Relaxed crystal structures

ZnS (P63mc), relaxed in r2SCANh:
{"group": "P6_3mc", "cell": {"a": 3.811, "c": 12.464}, "sites": [["Zn", "2a", 0, 0, 0], ["Zn", "2b", "1/3", "2/3", 0.25], ["S", "2a", 0, 0, 0.1872], ["S", "2b", "1/3", "2/3", 0.4375]]}

CaMgS2 (P63mc), relaxed in r2SCANh:
{"group": "P6_3mc", "cell": {"a": 4.037, "c": 13.329}, "sites": [["Mg", "2a", 0, 0, 0], ["Ca", "2b", "1/3", "2/3", 0.2737], ["S", "2a", 0, 0, 0.1755], ["S", "2b", "1/3", "2/3", 0.9216]]}

CaMgS2 (P2/m), relaxed in r2SCANh:
{"group": "P2/m", "cell": {"a": 7.039, "b": 3.95, "c": 6.663, "beta": 94.74}, "sites": [["Ca", "1a", 0, 0, 0], ["Ca", "1e", 0.5, 0.5, 0], ["Mg", "2m", 0.2993, 0, 0.5946], ["S", "2m", 0.3626, 0, 0.2456], ["S", "2n", 0.8428, 0.5, 0.2481]]}

SiC (P63mc), relaxed in r2SCANh:
{"group": "P6_3mc", "cell": {"a": 3.072, "c": 10.055}, "sites": [["Si", "2a", 0, 0, 0], ["Si", "2b", "1/3", "2/3", 0.2501], ["C", "2a", 0, 0, 0.1875], ["C", "2b", "1/3", "2/3", 0.4382]]}
